Relaxed structures: Tc3Zr on amorphous ZrO2

The learned potential PET-MAD made the oxide and the electrode by melting and quenching. DFT then relaxed the atoms toward forces of 0.1 eV/Å.

A periodic stack of oxide and electrode (O84Tc55Zr60), relaxed in r2SCAN:
199
Lattice="10.5 0 0 0 10.5 0 0 0 25.7905" pbc="T T T"
Zr 1.857 2.348 0.189
Zr 1.822 8.018 0.238
O 0.265 9.142 0.213
Zr 9.491 0.213 0.361
Zr 7.231 2.728 0.523
Zr 9.641 5.364 0.679
O 3.197 3.87 0.784
O 3.479 6.413 0.974
O 5.601 9.387 1.005
O 3.068 0.992 1.14
O 0.83 6.393 1.114
O 0.603 3.778 1.226
O 6.144 6.81 1.297
O 5.758 1.489 1.542
O 0.507 1.185 1.621
O 5.804 4.137 1.616
O 8.292 9.177 1.594
O 2.858 8.924 1.719
O 8.333 1.288 1.834
O 8.478 4.039 1.825
Zr 2.172 5.083 2.11
O 8.861 6.516 2.173
Zr 4.48 7.765 2.263
Zr 6.815 10.342 2.493
Zr 2.044 0.156 2.806
Zr 7.072 5.629 2.779
Zr 10.034 2.524 2.931
Zr 5.168 2.823 3.139
Zr 9.288 8.181 3.295
O 0.595 9.133 3.313
O 3.511 4.153 3.517
O 2.749 6.691 3.465
O 5.433 9.128 3.627
O 3.588 1.593 3.735
O 0.747 4.089 3.733
O 5.311 6.501 3.681
O 6.128 1.192 4.12
O 1.032 1.5 4.137
O 6.499 4.066 4.118
O 8.126 9.717 4.127
O 7.731 7.06 4.273
O 2.938 9.657 4.365
O 8.867 2.196 4.492
O 10.493 6.88 4.57
Zr 1.759 8.005 4.922
Zr 2.37 2.997 5.047
Zr 3.991 5.612 5.108
Zr 4.439 0.234 5.194
Zr 6.19 7.888 5.241
Zr 7.891 0.748 5.536
Zr 10.383 5.043 5.485
O 2.054 5.131 5.722
O 3.75 7.601 5.758
O 4.365 3.641 5.898
O 6.158 9.841 6.023
O 5.869 5.964 6.078
O 2.908 1.266 6.193
O 0.866 9.325 6.213
Zr 6.708 3.972 6.318
O 0.695 3.031 6.401
O 8.584 4.902 6.363
O 6.798 2.002 6.647
Zr 0.782 0.896 6.675
O 9.288 0.439 6.931
Tc 3.36 7.549 7.835
Zr 1.813 5.255 7.912
Tc 5.575 9.355 7.941
Tc 3.721 1.141 8.1
Zr 5.715 6.458 8.093
Zr 0.744 8.372 8.072
Tc 4.063 3.587 8.194
Zr 8.99 5.653 8.389
Tc 6.665 1.64 8.758
Tc 0.228 3.1 8.777
Tc 7.57 8.264 8.927
Zr 9.011 0.054 9.041
Tc 1.5 0.862 9.234
Tc 6.451 4.179 9.195
Tc 3.189 9.425 9.406
Tc 8.491 3.061 9.859
Tc 5.407 0.16 10.162
Tc 1.473 6.837 10.194
Tc 4.714 2.605 10.43
Zr 3.953 5.503 10.377
Tc 1.923 3.466 10.456
Tc 5.079 8.038 10.482
Tc 9.608 7.724 10.576
Tc 7.308 6.065 10.689
Tc 0.945 9.534 10.922
Tc 10.479 1.687 11.274
Tc 7.25 8.883 11.289
Tc 7.662 1.087 11.363
Zr 9.943 4.844 11.421
Zr 2.908 0.783 11.684
Tc 6.716 3.81 11.87
Tc 2.993 8.14 11.867
Tc 9.448 9.884 12.29
Tc 3.951 3.634 12.496
Tc 2.192 5.589 12.527
Tc 5.775 1.304 12.773
Tc 8.696 7.255 12.918
Tc 1.275 3.035 12.953
Zr 5.64 6.553 12.959
Tc 0.696 7.658 12.996
Tc 4.781 9.495 13.025
Tc 0.654 0.341 13.846
Zr 8.803 2.293 13.75
Tc 7.981 4.793 13.817
Zr 7.34 9.672 14.04
Tc 0.013 5.082 14.097
Tc 5.77 3.526 14.334
Zr 3.575 1.669 14.447
Tc 3.274 7.139 14.387
Tc 2.411 9.466 14.934
Tc 2.746 4.729 14.981
Tc 9.945 8.732 15.011
Zr 7.691 6.871 15.386
Tc 5.2 8.642 15.438
Tc 5.159 5.618 15.599
Zr 1.058 2.503 15.688
Tc 1.082 6.981 15.683
Tc 5.968 1.06 15.821
Tc 9.321 0.68 16.017
Tc 9.818 4.747 16.477
Tc 4.101 3.043 16.626
Zr 7.175 3.728 16.715
Tc 3.576 0.122 16.803
Tc 7.75 9.31 16.753
Tc 1.775 4.925 17.17
Zr 3.438 7.418 17.341
Zr 0.63 9.81 17.315
Tc 9.842 2.624 17.606
Tc 7.455 1.119 17.738
Zr 9.399 7.04 17.729
Tc 6.256 7.127 17.688
Tc 5.514 9.648 17.878
Tc 4.875 4.865 17.976
O 2.109 0.486 18.271
Zr 2.446 2.47 18.801
O 2.089 4.495 19.422
O 3.087 7.761 19.383
O 0.194 2.62 19.497
O 0.826 9.281 19.649
O 7.555 0.876 19.724
O 9.799 6.707 19.65
O 6.859 6.936 19.779
Zr 2.906 9.763 19.843
Zr 0.166 4.86 20.014
O 5.155 9.587 19.972
O 3.621 1.329 20.115
O 8.68 4.273 20.051
O 4.75 4.637 20.081
Zr 6.764 4.928 20.185
Zr 8.806 2.262 20.425
Zr 3.336 6.018 20.453
Zr 5.657 1.132 20.649
Zr 10.439 8.111 21.039
O 6.812 2.867 21.068
Zr 6.402 8.309 21.142
O 8.521 8.778 21.075
O 1.342 6.484 21.159
O 4.613 7.345 21.722
O 0.192 4.029 21.918
O 2.828 9.431 21.988
O 6.596 10.336 21.974
O 2.848 4.83 22.171
O 9.181 1.305 22.262
O 1.575 1.655 22.291
O 4.836 2.113 22.32
O 6.597 5.305 22.264
O 9.818 6.64 22.583
O 0.008 9.41 22.736
Zr 3.071 2.939 22.849
Zr 8.424 9.931 22.791
O 8.33 3.681 23.081
Zr 1.089 5.551 23.11
Zr 6.282 3.363 23.177
O 7.273 7.918 23.177
Zr 1.645 10.479 23.338
Zr 8.219 5.853 23.499
Zr 3.961 8.096 23.509
Zr 10.068 2.767 23.565
O 4.494 4.071 24.076
O 1.532 3.59 24.214
O 2.229 6.973 24.155
O 5.29 9.476 24.262
O 3.178 1.51 24.447
O 9.991 4.939 24.491
O 5.188 6.918 24.687
O 0.49 1.095 24.751
O 6.09 1.823 24.804
O 2.81 9.417 24.754
O 8.133 9.878 24.818
O 6.865 4.428 25.055
O 8.89 2.197 25.284
O 8.295 6.736 25.349
Zr 6.811 8.199 25.358
Zr 4.656 0.49 25.517
Zr 4.877 5.125 25.732

A periodic stack of oxide and electrode (O84Tc55Zr60), relaxed in r2SCAN:
199
Lattice="10.5 0 0 0 10.5 0 0 0 26.1292" pbc="T T T"
Zr 6.652 8.344 0.176
Zr 7.917 1.683 0.4
O 0.223 5.186 0.528
Zr 4.027 10.325 0.48
Zr 3.686 3.216 0.618
O 7.12 10.341 0.89
O 7.268 3.662 0.96
O 5.942 6.486 1.109
Zr 9.84 6.787 1.065
O 1.819 2.44 1.226
O 9.649 2.744 1.318
O 4.942 8.762 1.402
O 2.205 10.004 1.379
O 4.607 1.438 1.743
O 2.488 7.224 1.75
O 8.152 8.148 1.699
O 10.245 0.164 1.847
O 4.014 4.547 2.114
O 8.716 5.609 2.394
Zr 4.319 6.92 2.364
Zr 8.435 9.915 2.547
O 7.734 1.591 2.612
Zr 8.353 3.622 2.818
Zr 0.928 1.795 2.878
O 10.484 7.529 2.974
Zr 1.75 8.655 2.981
Zr 5.743 1.115 3.531
O 3.645 8.422 3.733
O 6.739 9.835 3.717
O 10.104 3.035 3.84
O 1.327 0.097 3.925
O 2.448 2.684 4.135
Zr 3.915 4.071 4.095
O 5.191 6.002 4.082
O 5.841 3.122 4.151
Zr 9.049 6.614 4.197
O 2.614 5.585 4.367
O 9.257 9.641 4.483
O 4.337 0.497 4.749
O 8.402 4.701 4.664
O 7.608 7.552 5.136
O 1.496 8.377 5.224
O 6.907 1.164 5.497
Zr 3.645 9.351 5.599
Zr 7.501 9.778 5.723
Zr 0.375 10.148 5.728
Zr 9.964 3.847 5.779
Zr 5.81 6.773 5.791
O 10.248 6.177 5.862
Zr 1.9 6.306 6.021
O 0.267 1.786 6.112
O 5.666 8.874 6.16
O 4.229 3.263 6.335
O 3.751 7.219 6.261
O 2.288 0.212 6.438
Zr 6.373 2.931 6.391
O 1.442 4.212 6.427
Zr 2.419 2.317 6.555
O 6.288 5.067 6.74
O 8.437 3.045 6.771
O 9.17 10.243 6.962
Zr 9.572 1.724 7.996
Zr 10.199 6.86 8.226
Tc 3.281 7.75 8.224
Tc 5.913 8.655 8.268
Tc 2.243 10.018 8.368
Tc 1.09 4.179 8.547
Tc 4.487 3.13 8.694
Zr 6.033 5.375 8.784
Tc 8.431 9.879 8.849
Tc 6.64 1.193 9.029
Tc 4.538 10.437 8.992
Tc 2.669 5.67 9.435
Tc 7.8 7.44 9.412
Tc 8.854 4.903 9.618
Zr 2.393 2.037 9.876
Tc 1.321 7.946 10.068
Tc 0.434 10.431 10.204
Tc 10.134 2.887 10.27
Tc 4.813 7.388 10.255
Tc 7.141 3.249 10.535
Tc 8.631 0.952 10.931
Tc 4.376 4.361 10.931
Tc 9.405 8.604 10.929
Tc 5.118 1.682 11.002
Tc 10.491 5.96 11.038
Zr 6.534 9.428 11.274
Zr 3.273 9.629 11.317
Tc 1.521 4.117 11.78
Zr 7.744 6.325 11.887
Tc 2.7 6.66 11.919
Tc 0.717 1.194 12.239
Tc 3.36 2.216 12.557
Tc 5.164 6.636 12.595
Zr 9.341 3.487 12.738
Tc 0.951 8.825 12.726
Tc 6.147 4.034 12.83
Tc 6.95 1.458 12.908
Tc 4.919 0.071 13.429
Tc 9.054 0.084 13.403
Tc 3.467 4.649 13.417
Tc 9.354 8.113 13.73
Tc 3.423 8.262 13.893
Tc 2.353 0.382 13.997
Zr 0.832 6.024 13.978
Tc 1.445 3.005 14.295
Tc 8.083 5.762 14.428
Zr 6.435 8.46 14.476
Tc 7.451 3.067 14.917
Zr 4.674 2.45 15.022
Tc 10.219 1.442 15.3
Zr 5.287 5.557 15.35
Tc 6.808 0.51 15.48
Tc 9.644 4.082 15.527
Zr 1.123 9.123 15.731
Tc 2.551 4.775 15.857
Tc 4.173 10.121 15.863
Tc 8.691 9.609 15.982
Tc 10.031 6.902 16.227
Tc 3.518 7.608 16.152
Tc 7.446 6.808 16.428
Tc 2.395 1.383 16.454
Tc 6.7 3.924 16.965
Tc 1.696 6.542 17.327
Zr 8.279 1.975 17.544
Zr 0.875 3.402 17.52
Tc 9.07 4.993 17.616
Tc 0.243 0.49 17.681
Tc 5.265 1.077 17.779
Zr 4.133 3.506 17.812
Zr 6.102 8.927 17.755
Tc 3.059 9.758 18.21
Zr 9.498 8.482 18.353
Tc 2.323 1.237 19.092
O 2.018 6.242 19.311
O 7.517 8.584 19.488
O 4.534 8.961 19.547
O 1.413 3.464 19.611
O 9.484 6.619 19.609
O 8.166 1.968 19.721
O 4.733 3.832 19.703
O 9.707 10.277 19.721
Zr 0.402 5.249 20.12
Zr 7.552 0.054 20.186
O 5.738 1.112 20.157
Zr 10.234 2.12 20.17
Zr 3.242 7.502 20.294
Zr 6.589 3.34 20.485
Zr 4.086 0.141 20.966
O 3.061 1.903 20.961
O 7.203 5.172 21.146
O 4.295 6.039 21.136
Zr 8.074 7.044 21.052
Zr 3.312 3.925 21.196
O 9.783 3.876 21.243
O 1.72 8.105 21.497
Zr 0.416 9.785 21.484
O 1.755 5.142 21.757
O 9.356 8.472 21.823
O 10.042 1.17 22.017
O 5.185 3.822 22.167
O 6.492 7.65 22.171
O 4.25 8.848 22.217
O 7.382 10.414 22.201
O 7.467 2.583 22.381
O 2.223 10.388 22.407
O 8.967 6.226 22.794
O 4.786 0.891 22.903
Zr 5.527 5.999 22.876
Zr 8.808 4.159 23.034
O 2.948 3.324 23.188
Zr 6.007 9.386 23.322
Zr 2.564 8.4 23.45
Zr 8.768 0.799 23.647
O 3.568 6.561 23.638
Zr 2.683 1.375 23.717
O 10.435 9.72 23.687
Zr 5.677 2.638 23.816
Zr 1.95 5.229 23.84
O 6.934 4.631 23.887
O 1.033 7.119 23.938
O 0.139 4.41 24.004
Zr 9.498 7.835 24.013
O 7.791 9.017 24.419
O 6.906 1.328 24.713
O 8.999 2.759 24.675
O 5.958 6.938 24.677
O 1.093 1.557 24.895
O 2.548 9.793 24.976
O 5.222 9.499 25.128
O 3.989 1.609 25.306
O 5.122 3.936 25.406
O 9.283 0.49 25.603
O 2.352 4.174 25.553
O 8.41 6.576 25.644
Zr 0.343 3.362 25.867
Zr 6.734 5.252 25.887
O 10.414 8.361 25.979
Zr 0.635 10.232 25.999

A periodic stack of oxide and electrode (O84Tc55Zr60), relaxed in r2SCAN:
199
Lattice="10.5 0 0 0 10.5 0 0 0 25.8572" pbc="T T T"
O 4.758 0.039 0.1
Zr 3.703 8.851 0.123
Zr 8.174 2.806 0.239
Zr 2.385 5.854 0.248
O 0.98 1.123 0.518
Zr 2.413 2.606 0.708
O 6.262 1.995 0.781
O 6.802 4.71 0.836
O 4.601 6.752 0.779
O 8.677 0.961 1.017
O 6.904 8.998 1.026
O 8.332 6.852 1.097
O 2.206 7.753 1.239
Zr 5.242 3.812 1.655
O 3.056 4.426 1.709
O 0.829 5.514 1.774
O 9.76 9.347 1.799
O 3.717 1.593 1.917
Zr 9.383 5.297 2.034
Zr 5.467 0.421 2.108
Zr 10.284 0.98 2.228
O 9.021 3.166 2.236
O 4.312 9.125 2.232
O 1.295 2.501 2.659
Zr 8.029 8.34 2.672
Zr 4.432 7.169 2.931
Zr 0.915 8.152 2.873
O 5.873 2.522 3.128
O 6.452 7.154 3.052
O 9.705 7.141 3.204
O 1.302 10.216 3.162
O 7.106 10.268 3.179
O 4.971 5.052 3.379
Zr 1.875 4.613 3.614
O 2.466 6.736 3.624
Zr 2.699 1.229 3.722
O 10.431 4.535 4.007
O 7.79 4.947 3.985
O 9.435 1.172 4.179
O 4.463 0.484 4.288
O 3.264 3.181 4.252
Zr 8.887 3.275 4.427
Zr 5.236 3.463 4.793
O 7.909 8.379 4.827
Zr 7.527 0.199 5.044
Zr 6.841 6.421 4.997
O 4.68 7.298 5.004
O 0.88 8.111 5.085
O 7.213 2.336 5.4
O 2.127 1.219 5.693
O 2.147 5.2 5.701
Zr 2.717 7.242 5.793
O 5.836 5.029 6.098
Zr 0.114 0.889 6.199
O 9.76 2.808 6.244
Zr 9.622 7.984 6.209
O 9.048 10.003 6.245
O 6.165 0.129 6.444
O 8.402 6.379 6.44
Zr 4.082 0.417 6.498
O 4.779 2.479 6.557
O 3.16 9.09 6.605
Zr 6.633 1.971 7.565
Tc 2.253 4.759 7.643
Tc 1.948 1.823 7.763
Zr 5.075 5.625 7.972
Tc 1.601 9.43 8.097
Zr 9.883 3.073 8.34
Tc 9.12 10.043 8.319
Tc 4.073 3.061 8.548
Tc 8.712 6.291 8.522
Tc 4.157 8.862 8.594
Tc 2.342 6.769 8.809
Zr 6.799 8.707 9.302
Tc 0.268 5.454 9.44
Tc 3.135 0.554 9.471
Tc 0.396 0.72 9.504
Tc 10.436 8.093 9.467
Tc 5.651 0.759 9.719
Tc 8.193 1.372 9.734
Tc 6.158 3.499 9.902
Tc 6.807 5.982 9.945
Tc 1.95 3.106 10.028
Tc 3.857 4.938 10.463
Tc 4.573 7.234 10.569
Tc 2.462 8.897 10.561
Tc 8.431 3.883 10.682
Tc 4.163 2.379 11.225
Tc 0.287 3.781 11.541
Zr 1.606 6.492 11.646
Zr 8.925 6.633 11.598
Tc 0.139 9.274 11.615
Tc 1.688 0.978 11.841
Tc 9.645 1.552 11.842
Zr 4.667 10.063 11.78
Zr 7.957 9.866 11.97
Tc 6.734 2.041 12.09
Zr 5.841 4.846 12.431
Tc 6.403 7.721 12.417
Tc 3.892 7.165 13.061
Zr 2.72 3.92 13.153
Tc 8.693 3.872 13.191
Tc 2.224 8.995 13.317
Tc 10.364 7.848 13.811
Tc 5.008 2.275 13.905
Tc 0.132 5.309 13.857
Tc 2.801 0.997 14.031
Tc 0.032 10.452 13.953
Tc 0.408 2.618 14.069
Tc 8.194 6.187 14.28
Zr 8.194 1.303 14.378
Tc 8.144 8.763 14.599
Zr 5.395 9.868 14.637
Tc 6.719 3.948 14.79
Tc 5.789 6.81 14.755
Tc 2.187 6.799 15.079
Tc 4.132 5.013 15.249
Tc 1.193 4.344 15.849
Tc 2.795 9.503 15.809
Tc 0.496 8.91 16.141
Tc 0.707 1.259 16.156
Zr 3.414 2.337 16.332
Tc 6.277 1.719 16.442
Zr 9.98 6.492 16.627
Tc 7.171 5.779 16.68
Tc 6.958 8.236 16.652
Zr 8.754 3.391 16.825
Zr 8.777 10.401 17.04
Tc 5.519 4.061 17.09
Tc 5.258 10.089 17.127
Zr 4.362 7.407 17.364
Tc 2.758 5.2 17.503
Tc 1.146 2.836 17.89
Tc 1.802 7.603 17.908
Zr 2.132 0.051 18.3
O 8.326 3.124 18.884
O 8.446 0.341 19.026
Zr 6.795 1.693 19.013
O 5.134 7.001 19.298
O 3.044 4.901 19.57
Zr 5.041 4.95 19.625
O 1.597 7.312 19.926
O 0.73 10.262 19.922
O 5.291 2.888 19.957
Zr 5.946 8.678 20.044
O 0.558 3.36 20.083
O 8.027 8.342 20.098
O 5.822 0.215 20.211
O 3.048 0.436 20.393
O 9.748 5.6 20.448
Zr 1.322 5.354 20.495
Zr 9.298 9.956 20.636
Zr 8.987 3.655 20.689
O 7.295 5.147 21.003
Zr 2.226 8.955 21.01
Zr 1.29 1.618 21.122
Zr 4.613 1.529 21.328
O 4.234 8.553 21.349
O 9.64 1.51 21.369
O 2.942 2.741 21.514
Zr 8.503 6.878 21.491
O 7.194 2.509 21.582
O 10.154 8.333 21.685
O 4.736 5.274 21.813
O 6.501 7.73 22.016
O 7.98 10.184 22.221
O 1.402 4.913 22.475
O 1.373 10.321 22.451
O 2.271 7.582 22.606
Zr 6.454 4.26 22.724
O 8.924 3.895 22.791
Zr 4.277 6.923 22.847
O 5.146 0.427 23.037
Zr 8.308 1.599 23.064
O 1.049 2.41 23.095
O 4.823 2.977 23.064
O 9.515 6.485 23.245
Zr 2.837 3.639 23.431
Zr 6.442 9.316 23.353
Zr 0.53 8.011 23.618
O 6.374 5.761 24.044
Zr 10.33 4.735 24.056
Zr 1.077 0.703 24.326
O 7.022 2.876 24.288
O 3.394 5.657 24.256
O 4.939 8.162 24.396
O 10.091 9.615 24.504
O 7.248 0.353 24.591
O 2.93 1.688 24.631
O 9.536 1.934 24.631
O 7.642 8.199 24.575
Zr 5.224 1.694 24.784
O 2.174 9.343 24.84
O 0.817 6.507 24.946
O 1.574 4.011 25.212
O 4.281 3.353 25.693
O 9.332 4.517 25.817
Zr 6.619 6.741 25.786
Zr 8.497 9.705 25.78

A periodic stack of oxide and electrode (O84Tc55Zr60), relaxed in r2SCAN:
199
Lattice="10.5 0 0 0 10.5 0 0 0 25.8209" pbc="T T T"
O 4.624 1.9 0.043
O 2.653 10.477 0.234
Zr 6.983 4.877 0.256
Zr 10 3.659 0.36
Zr 3.854 6.813 0.429
Zr 8.57 8.601 0.358
O 1.199 2.39 0.65
O 4.94 8.629 0.636
O 8.646 2.002 0.699
O 2.098 7.813 0.918
Zr 6.582 1.66 1.008
O 0.767 4.846 1.327
O 5.377 5.723 1.29
O 0.228 10.254 1.338
O 9.84 7.468 1.494
O 7.236 7.575 1.501
O 7.806 10.139 1.585
O 8.496 4.958 1.736
O 3.282 3.516 1.843
O 6.355 3.513 1.823
Zr 2.156 9.641 2.043
O 5.329 0.485 2.061
Zr 9.348 0.808 2.439
Zr 1.12 6.597 2.393
O 3.353 6.354 2.517
Zr 6.108 9.026 2.546
O 9.971 2.837 2.641
Zr 1.511 3.16 2.823
Zr 4.635 4.643 2.865
Zr 8.515 6.953 3.078
O 2.143 0.945 3.241
O 4.022 9.27 3.169
O 7.608 1.667 3.319
Zr 8.023 3.721 3.342
O 1.821 8.316 3.509
O 1.489 4.984 3.716
O 7.856 8.667 3.833
O 10.288 7.16 4.02
O 5.73 7.471 3.958
Zr 4.275 0.711 4.066
O 4.38 2.699 4.183
O 6.26 4.444 4.19
O 8.551 5.376 4.349
O 9.884 0.602 4.356
Zr 3.624 7.522 4.416
O 6.07 10.357 4.663
O 3.954 5.334 4.806
O 1.472 2.841 5.004
Zr 1.17 0.836 5.385
Zr 7.791 1.128 5.406
O 8.532 3.102 5.496
O 3.126 0.19 5.625
Zr 2.023 4.777 5.708
Zr 6.668 8.53 5.673
Zr 5.194 3.784 5.796
O 2.113 6.944 5.775
Zr 0.188 7.617 5.992
O 4.591 8.391 6.009
O 0.092 5.437 6.23
O 8.222 9.85 6.163
O 8.396 7.205 6.281
Zr 8.513 5.071 6.412
O 0.704 9.562 6.43
O 6.113 2.037 6.513
O 3.526 3.954 6.93
O 6.527 4.719 7.114
Tc 3.851 9.565 7.51
Tc 9.667 2.647 7.558
Tc 5.444 0.565 8.137
Tc 8.035 10.202 8.132
Tc 0.592 5.106 8.229
Tc 8.331 7.687 8.34
Zr 6.995 2.857 8.395
Zr 0.921 9.909 8.501
Tc 6.052 6.208 8.748
Tc 2.821 1.562 8.863
Zr 3.592 4.407 8.95
Tc 3.003 7.755 8.929
Tc 6.141 8.717 9.12
Tc 0.048 7.279 9.238
Tc 9.309 1.316 9.435
Tc 0.894 2.901 9.427
Zr 9.082 4.787 9.906
Tc 5.084 2.464 10.233
Zr 3.8 10.109 10.42
Tc 6.907 0.732 10.468
Tc 1.778 5.564 10.525
Tc 6.182 4.722 10.686
Tc 4.463 6.963 10.747
Tc 7.537 6.932 10.761
Zr 9.165 9.287 10.805
Tc 1.8 8.307 11.098
Tc 0.894 0.441 11.245
Zr 2.605 2.348 11.575
Tc 9.59 2.193 11.756
Tc 10.302 6.907 11.828
Zr 6.168 9.155 12.043
Tc 7.182 2.859 12.146
Tc 0.254 4.33 12.14
Zr 4.176 4.587 12.55
Tc 8.312 5.103 12.668
Tc 5.25 1.505 12.752
Tc 2.159 6.432 13.007
Tc 6.086 6.433 13.024
Tc 8.421 7.739 13.215
Tc 3.174 10.346 13.178
Tc 4.061 7.976 13.264
Zr 8.247 0.341 13.447
Zr 0.638 9.152 13.622
Tc 0.881 1.438 13.733
Tc 1.7 3.836 13.996
Tc 3.542 2.274 14.545
Tc 6.063 3.991 14.559
Zr 9.186 3.422 14.708
Zr 0.072 6.358 14.891
Tc 5.146 0.089 14.959
Tc 6.429 8.634 14.953
Tc 7.682 6.106 15.169
Tc 7.061 1.875 15.297
Tc 2.646 8.188 15.287
Tc 2.853 5.495 15.432
Tc 5.196 6.455 15.527
Tc 8.865 8.841 15.482
Tc 2.288 0.247 15.668
Tc 9.929 0.766 15.762
Tc 4.525 3.733 16.533
Zr 1.25 3.001 16.592
Tc 9.805 4.866 17.167
Tc 9.151 7.183 17.191
Zr 4.402 9.106 17.234
Zr 0.692 9.205 17.221
Tc 8.703 2.032 17.322
Tc 1.657 6.502 17.297
Tc 5.756 1.498 17.363
Tc 3.418 1.557 17.405
Zr 7.158 4.389 17.364
Tc 6.536 7.372 17.543
Zr 7.623 10.064 17.631
Tc 4.315 5.728 17.72
O 0.696 3.861 18.615
O 0.473 9.541 19.195
O 2.879 2.204 19.293
O 4.137 9.09 19.31
Zr 2.597 4.208 19.405
O 7.405 4.13 19.501
O 1.476 6.43 19.479
O 8.923 1.987 19.612
O 6.543 7.234 19.641
Zr 10.168 7.414 19.692
Zr 9.45 4.02 19.79
O 4.052 5.741 19.842
O 7.696 10.285 19.784
Zr 6.7 1.937 19.999
Zr 3.274 0.419 20.118
Zr 3.062 7.53 20.216
Zr 5.995 5.38 20.433
Zr 6.087 9.078 20.427
Zr 9.864 0.255 20.499
O 5.183 0.553 20.725
O 9.561 5.826 20.816
O 5.511 3.416 20.98
O 1.078 1.234 21.106
O 9.642 8.767 21.128
O 2.417 9.343 21.157
O 2.299 4.007 21.492
O 4.716 7.972 21.62
O 9.798 3.492 21.825
O 2.253 6.91 22.081
O 7.11 8.574 22.163
O 4.82 5.532 22.279
O 7.259 5.491 22.304
O 9.033 0.395 22.402
O 7.115 2.232 22.528
Zr 1.049 2.731 22.523
Zr 9.52 5.327 22.956
Zr 8.963 8.852 23.045
Zr 5.889 3.807 23.098
Zr 2.681 8.735 23.051
Zr 2.915 5.348 23.234
Zr 5.926 7.151 23.197
O 9.974 7.166 23.349
O 0.932 4.595 23.647
O 4.189 9.937 23.575
O 3.99 3.527 23.689
O 1.084 9.582 23.826
Zr 8.137 1.445 24.021
O 2.062 1.807 24.085
O 3.852 7.275 24.147
O 10.052 2.208 24.35
O 5.935 5.611 24.569
O 7.613 7.915 24.55
O 9.243 10.083 24.841
O 8.864 4.831 24.901
O 6.834 3.124 24.984
O 6.631 0.433 25.09
Zr 0.755 0.546 25.153
O 3.012 5.133 25.366
Zr 4.62 10.364 25.391
Zr 3.049 3.037 25.542
